Relaxed structures: CsAg2Cl3

In CsAg2Cl3, every Cl atom was replaced by F, Br or I. Each began in the structure of CsAg2Cl3, and the atoms and the lattice relaxed within its symmetry.

CsAg2Cl3 (Immm), relaxed in HSE06 (our DFT code):
{"group": "Immm", "cell": {"a": 4.512, "b": 5.7, "c": 13.669}, "sites": [["Ag", "4i", 0, 0, 0.3097], ["Cl", "2c", 0, 0, 0.5], ["Cl", "4j", 0, 0.5, 0.2924], ["Cs", "2a", 0, 0, 0]]}

CsAg2Cl3 (Immm), relaxed in r2SCAN+D3(BJ)-ATM+SOC (our DFT code):
{"group": "Immm", "cell": {"a": 4.442, "b": 5.563, "c": 13.521}, "sites": [["Ag", "4i", 0, 0, 0.3096], ["Cl", "2c", 0, 0, 0.5], ["Cl", "4j", 0, 0.5, 0.2949], ["Cs", "2a", 0, 0, 0]]}

CsAg2Cl3 (Immm), relaxed in MS1 (VASP):
{"group": "Immm", "cell": {"a": 4.537, "b": 5.745, "c": 13.598}, "sites": [["Ag", "4i", 0, 0, 0.3094], ["Cl", "2c", 0, 0, 0.5], ["Cl", "4j", 0, 0.5, 0.2903], ["Cs", "2a", 0, 0, 0]]}

CsAg2Cl3 (Immm), relaxed in M06-SX (VASP):
{"group": "Immm", "cell": {"a": 4.483, "b": 5.676, "c": 13.561}, "sites": [["Ag", "4i", 0, 0, 0.3093], ["Cl", "2c", 0, 0, 0.5], ["Cl", "4j", 0, 0.5, 0.2938], ["Cs", "2a", 0, 0, 0]]}

CsAg2Cl3 (Immm), relaxed in WC (SIESTA):
{"group": "Immm", "cell": {"a": 4.45, "b": 5.464, "c": 13.423}, "sites": [["Ag", "4i", 0, 0, 0.3086], ["Cl", "2c", 0, 0, 0.5], ["Cl", "4j", 0, 0.5, 0.2953], ["Cs", "2a", 0, 0, 0]]}

CsAg2F3 (Immm), relaxed in PBEsol (our DFT code):
{"group": "Immm", "cell": {"a": 3.822, "b": 4.755, "c": 12.289}, "sites": [["Ag", "4i", 0, 0, 0.3132], ["Cs", "2a", 0, 0, 0], ["F", "2c", 0, 0, 0.5], ["F", "4j", 0, 0.5, 0.3077]]}

CsAg2F3 (Immm), relaxed in r2SCAN+D3(BJ)-ATM+SOC (our DFT code):
{"group": "Immm", "cell": {"a": 3.805, "b": 4.769, "c": 12.389}, "sites": [["Ag", "4i", 0, 0, 0.3137], ["Cs", "2a", 0, 0, 0], ["F", "2c", 0, 0, 0.5], ["F", "4j", 0, 0.5, 0.3078]]}

CsAg2F3 (Immm), relaxed in MS1 (VASP):
{"group": "Immm", "cell": {"a": 3.952, "b": 4.829, "c": 12.531}, "sites": [["Ag", "4i", 0, 0, 0.3133], ["Cs", "2a", 0, 0, 0], ["F", "2c", 0, 0, 0.5], ["F", "4j", 0, 0.5, 0.3049]]}

CsAg2F3 (Immm), relaxed in WC (SIESTA):
{"group": "Immm", "cell": {"a": 3.755, "b": 4.761, "c": 12.359}, "sites": [["Ag", "4i", 0, 0, 0.313], ["Cs", "2a", 0, 0, 0], ["F", "2c", 0, 0, 0.5], ["F", "4j", 0, 0.5, 0.3114]]}

CsAg2Br3 (Immm), relaxed in PBEsol (our DFT code):
{"group": "Immm", "cell": {"a": 4.635, "b": 5.752, "c": 13.848}, "sites": [["Ag", "4i", 0, 0, 0.308], ["Br", "2c", 0, 0, 0.5], ["Br", "4j", 0, 0.5, 0.2916], ["Cs", "2a", 0, 0, 0]]}

CsAg2Br3 (Immm), relaxed in r2SCAN (our DFT code):
{"group": "Immm", "cell": {"a": 4.697, "b": 5.873, "c": 14.111}, "sites": [["Ag", "4i", 0, 0, 0.3081], ["Br", "2c", 0, 0, 0.5], ["Br", "4j", 0, 0.5, 0.293], ["Cs", "2a", 0, 0, 0]]}

CsAg2Br3 (Immm), relaxed in r2SCAN+D3(BJ)-ATM+SOC (our DFT code):
{"group": "Immm", "cell": {"a": 4.633, "b": 5.838, "c": 14.087}, "sites": [["Ag", "4i", 0, 0, 0.3086], ["Br", "2c", 0, 0, 0.5], ["Br", "4j", 0, 0.5, 0.2949], ["Cs", "2a", 0, 0, 0]]}

CsAg2Br3 (Immm), relaxed in MS1 (VASP):
{"group": "Immm", "cell": {"a": 4.734, "b": 6.019, "c": 14.125}, "sites": [["Ag", "4i", 0, 0, 0.3084], ["Br", "2c", 0, 0, 0.5], ["Br", "4j", 0, 0.5, 0.2893], ["Cs", "2a", 0, 0, 0]]}

CsAg2Br3 (Immm), relaxed in WC (SIESTA):
{"group": "Immm", "cell": {"a": 4.647, "b": 5.709, "c": 14.004}, "sites": [["Ag", "4i", 0, 0, 0.308], ["Br", "2c", 0, 0, 0.5], ["Br", "4j", 0, 0.5, 0.2948], ["Cs", "2a", 0, 0, 0]]}

CsAg2I3 (Immm), unstable to distortion according to a learned potential, relaxed in PBEsol (our DFT code):
{"group": "Immm", "cell": {"a": 4.847, "b": 6.198, "c": 14.591}, "sites": [["Ag", "4i", 0, 0, 0.3076], ["Cs", "2a", 0, 0, 0], ["I", "2c", 0, 0, 0.5], ["I", "4j", 0, 0.5, 0.291]]}

CsAg2I3 (Immm), unstable to distortion according to a learned potential, relaxed in r2SCAN (our DFT code):
{"group": "Immm", "cell": {"a": 4.928, "b": 6.401, "c": 14.839}, "sites": [["Ag", "4i", 0, 0, 0.3076], ["Cs", "2a", 0, 0, 0], ["I", "2c", 0, 0, 0.5], ["I", "4j", 0, 0.5, 0.2912]]}

CsAg2I3 (Immm), unstable to distortion according to a learned potential, relaxed in LDA (GPAW):
{"group": "Immm", "cell": {"a": 4.748, "b": 6.087, "c": 14.432}, "sites": [["Ag", "4i", 0, 0, 0.3078], ["Cs", "2a", 0, 0, 0], ["I", "2c", 0, 0, 0.5], ["I", "4j", 0, 0.5, 0.2937]]}

CsAg2I3 (Immm), unstable to distortion according to a learned potential, relaxed in r2SCAN+D3(BJ)-ATM+SOC (our DFT code):
{"group": "Immm", "cell": {"a": 4.867, "b": 6.339, "c": 14.815}, "sites": [["Ag", "4i", 0, 0, 0.308], ["Cs", "2a", 0, 0, 0], ["I", "2c", 0, 0, 0.5], ["I", "4j", 0, 0.5, 0.2932]]}

CsAg2I3 (Immm), unstable to distortion according to a learned potential, relaxed in MS1 (VASP):
{"group": "Immm", "cell": {"a": 4.916, "b": 6.644, "c": 14.704}, "sites": [["Ag", "4i", 0, 0, 0.308], ["Cs", "2a", 0, 0, 0], ["I", "2c", 0, 0, 0.5], ["I", "4j", 0, 0.5, 0.2857]]}

CsAg2I3 (Immm), unstable to distortion according to a learned potential, relaxed in M06-SX (VASP):
{"group": "Immm", "cell": {"a": 4.931, "b": 6.474, "c": 14.737}, "sites": [["Ag", "4i", 0, 0, 0.307], ["Cs", "2a", 0, 0, 0], ["I", "2c", 0, 0, 0.5], ["I", "4j", 0, 0.5, 0.29]]}

CsAg2I3 (Immm), unstable to distortion according to a learned potential, relaxed in WC (SIESTA):
{"group": "Immm", "cell": {"a": 4.886, "b": 6.116, "c": 14.812}, "sites": [["Ag", "4i", 0, 0, 0.3083], ["Cs", "2a", 0, 0, 0], ["I", "2c", 0, 0, 0.5], ["I", "4j", 0, 0.5, 0.2933]]}

CsAg2Br3 (Immm), held on the lattice of CsAg2Cl3, relaxed in HSE06 (our DFT code):
{"group": "Immm", "cell": {"a": 4.511, "b": 5.701, "c": 13.668}, "sites": [["Ag", "4i", 0, 0, 0.3072], ["Br", "2c", 0, 0, 0.5], ["Br", "4j", 0, 0.5, 0.3], ["Cs", "2a", 0, 0, 0]]}

CsAg2Br3 (Immm), held on the lattice of CsAg2Cl3, relaxed in PBEsol (our DFT code):
{"group": "Immm", "cell": {"a": 4.443, "b": 5.509, "c": 13.263}, "sites": [["Ag", "4i", 0, 0, 0.3056], ["Br", "2c", 0, 0, 0.5], ["Br", "4j", 0, 0.5, 0.3005], ["Cs", "2a", 0, 0, 0]]}

CsAg2Br3 (Immm), held on the lattice of CsAg2Cl3, relaxed in r2SCAN (our DFT code):
{"group": "Immm", "cell": {"a": 4.501, "b": 5.593, "c": 13.542}, "sites": [["Ag", "4i", 0, 0, 0.3065], ["Br", "2c", 0, 0, 0.5], ["Br", "4j", 0, 0.5, 0.3007], ["Cs", "2a", 0, 0, 0]]}

CsAg2Br3 (Immm), held on the lattice of CsAg2Cl3, relaxed in r2SCAN+D3(BJ)-ATM+SOC (our DFT code):
{"group": "Immm", "cell": {"a": 4.443, "b": 5.563, "c": 13.522}, "sites": [["Ag", "4i", 0, 0, 0.3071], ["Br", "2c", 0, 0, 0.5], ["Br", "4j", 0, 0.5, 0.302], ["Cs", "2a", 0, 0, 0]]}

CsAg2Br3 (Immm), held on the lattice of CsAg2Cl3, relaxed in MS1 (VASP):
{"group": "Immm", "cell": {"a": 4.538, "b": 5.744, "c": 13.598}, "sites": [["Ag", "4i", 0, 0, 0.3071], ["Br", "2c", 0, 0, 0.5], ["Br", "4j", 0, 0.5, 0.2974], ["Cs", "2a", 0, 0, 0]]}

CsAg2Br3 (Immm), held on the lattice of CsAg2Cl3, relaxed in WC (SIESTA):
{"group": "Immm", "cell": {"a": 4.45, "b": 5.464, "c": 13.422}, "sites": [["Ag", "4i", 0, 0, 0.3056], ["Br", "2c", 0, 0, 0.5], ["Br", "4j", 0, 0.5, 0.3035], ["Cs", "2a", 0, 0, 0]]}
